Relaxed structures from a DFT study of C on Si's site next to O on C's site in SiC (P63mc); 4H polytype

They can include metastable forms, forms that only their symmetry keeps from distorting, and reference structures, such as a clean host or a free molecule. Many lattices were held, and may come from another functional. Learned potentials proposed many of the starting structures, and made any amorphous part.

A supercell with the defect (48 C, 1 O and 47 Si atoms), relaxed in r2SCAN:
96
Lattice="9.2337 5.3311 0 -9.2337 5.3311 0 0 5.3311 10.0772" pbc="T T T"
Si -1.584 2.646 0.034
Si 1.538 2.659 0.002
Si -6.184 5.312 0.001
Si -3.078 5.311 0.002
Si 0.03 5.312 0.001
Si 3.158 5.336 0.012
Si 9.152 5.337 0.011
Si 1.542 7.99 0.002
Si 4.661 7.976 0.034
C 6.158 6.011 0.248
C 6.154 5.402 1.739
C -4.593 8.008 1.848
C -1.564 8.007 1.846
C -1.524 2.692 1.911
C 1.544 2.673 1.889
C -6.161 5.34 1.892
C -3.078 5.335 1.894
C 0.003 5.34 1.892
C 3.083 5.336 1.893
C 1.534 8.005 1.889
C 4.6 8.024 1.911
C -0.007 10.668 1.892
Si -0.001 1.789 2.52
Si 1.543 4.449 2.521
Si -4.622 4.45 2.528
Si -1.532 4.45 2.529
Si 4.656 4.473 2.46
Si -6.153 7.119 2.504
Si -3.077 7.106 2.519
Si -0.002 7.119 2.505
Si 3.081 7.12 2.521
Si 6.155 7.125 2.456
Si -1.577 9.802 2.459
Si 1.534 9.78 2.522
C -1.538 4.447 4.427
C 1.535 4.447 4.418
C -6.147 7.117 4.405
C -3.076 7.1 4.421
C -0.007 7.117 4.406
C 3.077 7.109 4.418
C 6.158 7.115 4.4
C -4.601 9.777 4.38
C -1.553 9.777 4.38
C 1.544 9.778 4.418
C 4.618 9.778 4.427
C 0.004 12.439 4.418
Si -0.006 5.342 5.047
Si 3.084 5.328 5.025
Si -7.693 8 5.037
Si -4.61 8.001 5.039
Si -1.544 8.001 5.04
Si 1.539 8 5.037
Si 4.624 7.993 5.026
Si 7.69 7.993 5.026
Si -3.077 10.674 5.017
Si -0.004 10.659 5.025
Si 3.085 10.673 5.046
Si -3.077 5.32 5.056
C -0.016 5.336 6.946
C -4.61 7.978 6.938
C -1.546 7.978 6.939
C 1.541 7.991 6.928
C 4.615 7.982 6.937
C -6.158 10.647 6.92
C 0.003 10.647 6.92
C -3.078 10.655 6.912
C 3.094 10.667 6.946
C -1.538 13.312 6.937
C 1.537 13.322 6.928
C 6.156 10.613 6.98
Si 6.156 8.831 7.519
Si -4.622 11.525 7.546
Si -1.535 11.524 7.546
Si -1.573 6.202 7.625
Si 1.531 6.213 7.559
Si -6.153 8.872 7.567
Si -3.079 8.884 7.563
Si -0.003 8.873 7.568
Si 3.077 8.886 7.554
Si 1.545 11.544 7.56
Si 4.65 11.532 7.624
Si 0 14.217 7.553
O 6.156 8.553 9.326
C -3.08 8.901 9.45
C 3.123 8.88 9.448
C -4.628 11.523 9.444
C -1.527 11.521 9.444
C -0.048 14.211 9.449
C -1.691 6.195 9.542
C 1.493 6.212 9.454
C -6.157 8.876 9.457
C 0.003 8.878 9.459
C 1.583 11.546 9.456
C 4.769 11.525 9.544
Si -4.649 13.257 10.066
Si -1.508 13.257 10.065

A supercell with the defect (48 C, 1 O and 47 Si atoms), relaxed in HSE06:
96
Lattice="9.2337 5.3311 0 -9.2337 5.3311 0 0 5.3311 10.0772" pbc="T T T"
Si -1.587 2.644 0.035
Si 1.538 2.659 0.001
Si -6.185 5.311 0
Si -3.078 5.31 0.002
Si 0.031 5.312 0.001
Si 3.16 5.337 0.012
Si 9.15 5.338 0.011
Si 1.542 7.991 0.001
Si 4.664 7.974 0.035
C 6.158 6.023 0.253
C 6.154 5.404 1.733
C -4.592 8.009 1.847
C -1.565 8.008 1.846
C -1.523 2.693 1.912
C 1.545 2.673 1.89
C -6.16 5.341 1.892
C -3.078 5.335 1.894
C 0.003 5.341 1.892
C 3.083 5.337 1.893
C 1.534 8.005 1.89
C 4.599 8.025 1.912
C -0.006 10.668 1.892
Si 0 1.789 2.521
Si 1.543 4.45 2.521
Si -4.623 4.451 2.529
Si -1.532 4.451 2.529
Si 4.657 4.475 2.458
Si -6.152 7.12 2.505
Si -3.077 7.106 2.52
Si -0.003 7.12 2.505
Si 3.08 7.12 2.521
Si 6.155 7.125 2.454
Si -1.578 9.805 2.457
Si 1.534 9.781 2.522
C -1.538 4.447 4.427
C 1.535 4.447 4.419
C -6.146 7.117 4.406
C -3.076 7.099 4.421
C -0.007 7.118 4.406
C 3.077 7.108 4.419
C 6.158 7.116 4.399
C -4.6 9.777 4.378
C -1.554 9.777 4.379
C 1.545 9.778 4.418
C 4.618 9.778 4.427
C 0.004 12.439 4.418
Si -0.006 5.342 5.048
Si 3.084 5.328 5.024
Si -7.693 8 5.037
Si -4.61 8.001 5.039
Si -1.544 8.002 5.04
Si 1.538 8 5.037
Si 4.624 7.993 5.025
Si 7.69 7.993 5.025
Si -3.077 10.675 5.016
Si -0.004 10.659 5.024
Si 3.086 10.673 5.047
Si -3.077 5.32 5.057
C -0.017 5.336 6.948
C -4.609 7.977 6.939
C -1.546 7.978 6.939
C 1.54 7.99 6.928
C 4.615 7.981 6.937
C -6.158 10.646 6.919
C 0.003 10.646 6.92
C -3.078 10.654 6.911
C 3.095 10.667 6.948
C -1.537 13.311 6.937
C 1.537 13.321 6.928
C 6.156 10.612 6.98
Si 6.156 8.829 7.519
Si -4.623 11.524 7.545
Si -1.534 11.523 7.546
Si -1.574 6.202 7.628
Si 1.531 6.212 7.559
Si -6.153 8.872 7.567
Si -3.079 8.884 7.563
Si -0.004 8.872 7.568
Si 3.076 8.886 7.554
Si 1.545 11.544 7.56
Si 4.651 11.532 7.627
Si 0 14.217 7.553
O 6.156 8.545 9.324
C -3.08 8.902 9.449
C 3.123 8.88 9.449
C -4.628 11.522 9.443
C -1.527 11.52 9.443
C -0.048 14.211 9.449
C -1.697 6.194 9.546
C 1.492 6.212 9.454
C -6.157 8.876 9.457
C 0.003 8.878 9.459
C 1.584 11.546 9.456
C 4.775 11.524 9.548
Si -4.647 13.255 10.063
Si -1.51 13.256 10.062

A supercell with the defect (48 C, 1 O and 47 Si atoms), relaxed in PBEsol:
96
Lattice="9.2337 5.3311 0 -9.2337 5.3311 0 0 5.3311 10.0772" pbc="T T T"
Si -1.569 2.655 0.031
Si 1.544 2.659 0.004
Si -6.186 5.316 0.002
Si -3.078 5.311 0.004
Si 0.034 5.316 0.002
Si 3.161 5.339 0.013
Si 9.148 5.339 0.011
Si 1.537 7.99 0.003
Si 4.646 7.984 0.031
C 6.16 5.945 0.224
C 6.153 5.412 1.711
C -1.562 8.009 1.847
C -1.531 2.691 1.909
C 1.542 2.674 1.89
C -6.162 5.34 1.893
C -3.078 5.339 1.895
C 0.002 5.341 1.893
C 3.084 5.337 1.894
C -4.595 8.01 1.85
C 1.535 8.006 1.89
C 4.604 8.025 1.909
C -0.008 10.668 1.893
Si -0.001 1.789 2.519
Si -4.622 4.454 2.528
Si -1.533 4.453 2.529
Si 1.543 4.45 2.521
Si 4.662 4.473 2.46
Si -6.152 7.122 2.502
Si -3.077 7.112 2.521
Si -0.004 7.122 2.503
Si 3.081 7.12 2.519
Si 6.153 7.128 2.475
Si -1.583 9.802 2.458
Si 1.533 9.78 2.523
C -1.537 4.447 4.427
C 1.535 4.448 4.419
C -6.146 7.118 4.404
C -3.076 7.1 4.422
C -0.006 7.118 4.405
C 3.078 7.109 4.417
C 6.158 7.115 4.402
C -4.599 9.778 4.378
C -1.554 9.778 4.378
C 1.545 9.779 4.418
C 4.618 9.779 4.427
C 0.004 12.44 4.417
Si -0.006 5.344 5.047
Si 3.084 5.329 5.023
Si -7.693 8.001 5.035
Si -4.61 8.002 5.039
Si -1.543 8.002 5.04
Si 1.538 8.001 5.035
Si 4.621 7.995 5.027
Si 7.693 7.995 5.028
Si -3.077 10.673 5.02
Si -0.005 10.66 5.023
Si 3.085 10.676 5.046
Si -3.077 5.32 5.058
C -0.018 5.338 6.948
C -4.61 7.977 6.94
C -1.545 7.977 6.941
C 1.541 7.991 6.927
C 4.613 7.981 6.937
C -6.159 10.646 6.918
C 0.004 10.646 6.919
C -3.078 10.654 6.913
C 3.096 10.67 6.948
C -1.536 13.31 6.936
C 1.537 13.322 6.927
C 6.157 10.613 6.98
Si 6.155 8.83 7.52
Si -4.623 11.524 7.546
Si -1.534 11.523 7.547
Si -1.574 6.203 7.629
Si 1.532 6.213 7.559
Si -6.154 8.873 7.565
Si -3.079 8.883 7.565
Si -0.002 8.873 7.566
Si 3.076 8.887 7.554
Si 1.545 11.545 7.559
Si 4.65 11.532 7.628
Si 0 14.217 7.554
O 6.156 8.559 9.327
C 3.122 8.883 9.449
C -4.628 11.518 9.442
C -1.526 11.516 9.443
C -0.047 14.213 9.449
C 1.488 6.213 9.454
C -6.159 8.876 9.456
C -3.08 8.894 9.455
C 0.006 8.878 9.458
C 1.588 11.547 9.456
C -1.714 6.188 9.555
C 4.793 11.517 9.557
Si -4.652 13.252 10.068
Si -1.505 13.254 10.067

A supercell with the defect (48 C, 1 O and 47 Si atoms), relaxed in RPBE:
96
Lattice="9.2337 5.3311 0 -9.2337 5.3311 0 0 5.3311 10.0772" pbc="T T T"
Si -1.575 2.65 0.032
Si 1.542 2.658 0.003
Si -6.186 5.314 0.001
Si -3.078 5.311 0.003
Si 0.033 5.314 0.002
Si 3.159 5.338 0.012
Si 9.151 5.338 0.011
Si 1.539 7.99 0.002
Si 4.652 7.979 0.032
C 6.159 5.975 0.235
C 6.153 5.405 1.722
C -1.562 8.009 1.848
C -1.527 2.692 1.911
C 1.543 2.673 1.89
C -6.161 5.34 1.892
C -3.078 5.337 1.895
C 0.003 5.341 1.892
C 3.083 5.336 1.894
C -4.594 8.01 1.851
C 1.535 8.006 1.89
C 4.602 8.024 1.91
C -0.008 10.668 1.893
Si 0 1.789 2.52
Si 1.543 4.449 2.521
Si -4.623 4.452 2.529
Si -1.533 4.452 2.53
Si 4.66 4.473 2.461
Si -6.152 7.121 2.503
Si -3.077 7.11 2.521
Si -0.003 7.121 2.504
Si 3.081 7.12 2.52
Si 6.153 7.126 2.467
Si -1.581 9.802 2.459
Si 1.534 9.78 2.523
C -1.538 4.447 4.427
C 1.535 4.448 4.418
C -6.146 7.118 4.405
C -3.076 7.1 4.422
C -0.007 7.118 4.405
C 3.077 7.109 4.418
C 6.158 7.115 4.399
C -4.6 9.777 4.379
C -1.554 9.777 4.378
C 1.545 9.778 4.418
C 4.618 9.779 4.426
C 0.004 12.439 4.417
Si -0.005 5.343 5.047
Si 3.084 5.328 5.023
Si -7.693 8.001 5.036
Si -4.61 8.002 5.039
Si -1.543 8.002 5.04
Si 1.538 8.001 5.036
Si 4.622 7.994 5.026
Si 7.692 7.994 5.026
Si -3.077 10.673 5.018
Si -0.005 10.659 5.023
Si 3.085 10.675 5.046
Si -3.077 5.321 5.058
C -0.017 5.337 6.947
C -4.61 7.976 6.939
C -1.545 7.977 6.94
C 1.541 7.991 6.927
C 4.613 7.981 6.936
C -6.159 10.646 6.919
C 0.004 10.646 6.92
C -3.078 10.654 6.912
C 3.095 10.669 6.947
C -1.536 13.311 6.936
C 1.537 13.322 6.927
C 6.156 10.614 6.978
Si 6.156 8.832 7.517
Si -4.622 11.524 7.546
Si -1.534 11.523 7.546
Si -1.573 6.203 7.627
Si 1.532 6.213 7.559
Si -6.154 8.872 7.566
Si -3.079 8.883 7.564
Si -0.003 8.873 7.567
Si 3.076 8.887 7.554
Si 1.545 11.544 7.559
Si 4.649 11.532 7.627
Si 0.001 14.217 7.554
O 6.156 8.572 9.333
C 3.12 8.882 9.449
C -4.628 11.52 9.442
C -1.527 11.518 9.443
C -0.045 14.212 9.449
C -1.705 6.188 9.548
C 1.49 6.212 9.454
C -6.157 8.875 9.456
C -3.08 8.897 9.452
C 0.004 8.877 9.459
C 1.586 11.546 9.455
C 4.783 11.517 9.55
Si -4.654 13.253 10.069
Si -1.503 13.254 10.068
